Computed properties of K2Sc2O2TeS (Pmm2)

K2Sc2O2TeS was derived from KGaOSe (Pmm2; itself a randomly generated crystal) by replacing Se by Te, then making a 1 + 1 superlattice of Te and S (001) planes (on the ordered crystal's own axes), then replacing Ga by Sc.

Method
r2SCAN: meta-GGA DFT (VASP), gave the structure
PBEsol: plane-wave DFT (VASP), relaxed for itself

Computing times, on virtual CPUs of a shared Intel Xeon server
Method | k-points | One run
r2SCAN (VASP) | 11×9×3 | 4.7 min on 4 CPUs
PBEsol (VASP) | 11×9×3 | 5.7 min on 1 CPU
r2SCAN+rVV10 (VASP) | 11×9×3 | 16 min on 2 CPUs
One run is the wall time to compute the 8-atom cell from scratch, at fixed geometry with those k-points, plus any analysis of its bands, orbitals and charges, which differs between methods.

The cell's proportions changed by 33% as it relaxed. The formation energy's elemental references include the S8 molecule.

Structure
The crystal is orthorhombic (Pmm2). Its primitive cell in POSCAR format:
K2Sc2O2TeS
1.0
3.6338 0 0
0 4.7056 0
0 0 12.0879
O K Sc S Te
2 2 2 1 1
Direct
0.5 0 0.388
0.5 0 0.9267
0.5 0.5 0.2777
0.5 0.5 0.8234
0 0 0.4611
0 0 0.9978
0 0.5 0.072
0 0.5 0.5832

Properties
Property | Method and value
Formation energy (eV/atom) | r2SCAN gives −2.080, PBEsol gives −1.885
Volume per atom (Å³) | r2SCAN gives 25.84, PBEsol gives 25.26

It has no band gap in r2SCAN. The machine-learned potential SevenNet-0 has no result, as it relaxes the crystal to another structure.